Relaxed crystal structures

NbVGeC (P-3m1), relaxed in r2SCAN:
{"group": "P-3m1", "cell": {"a": 3.136, "c": 12.293}, "sites": [["Nb", "2d", "1/3", "2/3", 0.0986], ["V", "2d", "1/3", "2/3", 0.4177], ["Ge", "2d", "1/3", "2/3", 0.7344], ["C", "1a", 0, 0, 0], ["C", "1b", 0, 0, 0.5]]}

NbVGeC (P63mc), relaxed in r2SCAN:
{"group": "P6_3mc", "cell": {"a": 3.137, "c": 12.268}, "sites": [["Nb", "2b", "1/3", "2/3", 0.0986], ["V", "2b", "1/3", "2/3", 0.417], ["Ge", "2b", "1/3", "2/3", 0.766], ["C", "2a", 0, 0, -0.0019]]}
